Relaxed surfaces of MgO2Li3F3Ni (P4/nmm)

Miller indices refer to the conventional cell with roughly a = 2.9 Å, c = 20.2 Å. A slab's termination, or an adsorbate's site, needn't be the most stable one. Unless it was free, the lattice is the bulk crystal's, which may come from another functional.

A (001) slab (12 F, 12 Li, 4 Mg, 4 Ni and 8 O atoms), relaxed in r2SCAN with the first 20 atoms held:
40
Lattice="2.9096 0 0 0 5.8157 0 0 0 32.6781" pbc="T T F"
Li 0.727 0.727 13.027
F 2.182 2.181 13.04
Li 0.727 3.635 13.027
F 2.182 5.089 13.04
F 0.727 0.727 14.979
Li 2.182 2.181 15.042
F 0.727 3.635 14.979
Li 2.182 5.089 15.042
Ni 0.727 0.727 17.1
O 2.182 2.181 17.069
Ni 0.727 3.635 17.1
O 2.182 5.089 17.069
O 0.727 0.727 19.195
Mg 2.182 2.181 19.157
O 0.727 3.635 19.195
Mg 2.182 5.089 19.157
Mg 0.727 0.727 21.34
O 2.182 2.181 21.302
Mg 0.727 3.635 21.34
O 2.182 5.089 21.302
F 0.727 0.726 7.14
F 0.727 3.634 7.14
Li 2.182 2.181 7.202
Li 2.182 5.089 7.202
Li 0.727 0.728 9.105
F 2.182 2.181 9.118
Li 0.727 3.636 9.105
F 2.182 5.089 9.118
F 0.727 0.727 11.071
Li 2.182 2.181 11.077
F 0.727 3.635 11.071
Li 2.182 5.089 11.077
O 0.727 0.727 23.423
Ni 2.182 2.181 23.405
O 0.727 3.635 23.423
Ni 2.182 5.088 23.405
Li 0.727 0.727 25.396
Li 0.727 3.635 25.396
F 2.182 2.181 25.529
F 2.182 5.089 25.529

A (001) slab (12 F, 12 Li, 4 Mg, 4 Ni and 8 O atoms), relaxed in r2SCAN:
40
Lattice="2.9096 0 0 0 5.8157 0 0 0 32.6622" pbc="T T F"
F 0.727 0.727 7.139
F 0.727 3.634 7.139
Li 2.182 2.181 7.203
Li 2.182 5.089 7.203
Li 0.727 0.727 9.097
F 2.182 2.181 9.123
Li 0.727 3.635 9.097
F 2.182 5.089 9.123
F 0.727 0.727 11.058
Li 2.182 2.181 11.124
F 0.727 3.635 11.058
Li 2.182 5.089 11.124
Ni 0.727 0.727 13.182
O 2.182 2.181 13.151
Ni 0.727 3.635 13.182
O 2.182 5.089 13.151
Mg 2.182 2.181 15.239
Mg 2.182 5.089 15.239
O 0.727 0.727 15.278
O 0.727 3.635 15.278
Mg 0.727 0.727 17.423
O 2.182 2.181 17.384
Mg 0.727 3.635 17.423
O 2.182 5.089 17.384
O 0.727 0.727 19.511
Ni 2.182 2.181 19.48
O 0.727 3.635 19.511
Ni 2.182 5.089 19.48
Li 0.727 0.727 21.538
Li 0.727 3.635 21.538
F 2.182 2.181 21.604
F 2.182 5.089 21.604
F 0.727 0.727 23.539
F 0.727 3.635 23.539
Li 2.182 2.181 23.565
Li 2.182 5.089 23.565
Li 0.727 0.727 25.459
F 2.182 2.182 25.523
Li 0.727 3.635 25.459
F 2.182 5.089 25.523
